Relaxed crystal structures

LuOF (P4/nmm), relaxed in r2SCAN:
{"group": "P4/nmm", "origin": 2, "cell": {"a": 3.761, "c": 5.353}, "sites": [["Lu", "2c", 0.25, 0.25, 0.2098], ["O", "2a", 0.75, 0.25, 0], ["F", "2b", 0.75, 0.25, 0.5]]}

LuOF (Pca21), relaxed in r2SCAN:
{"group": "Pca2_1", "cell": {"a": 5.427, "b": 5.339, "c": 5.365}, "sites": [["Lu", "4a", 0.022, 0.3009, 0.25], ["O", "4a", 0.2442, 0.5319, -0.0012], ["F", "4a", 0.3617, 0.0584, 0.1083]]}
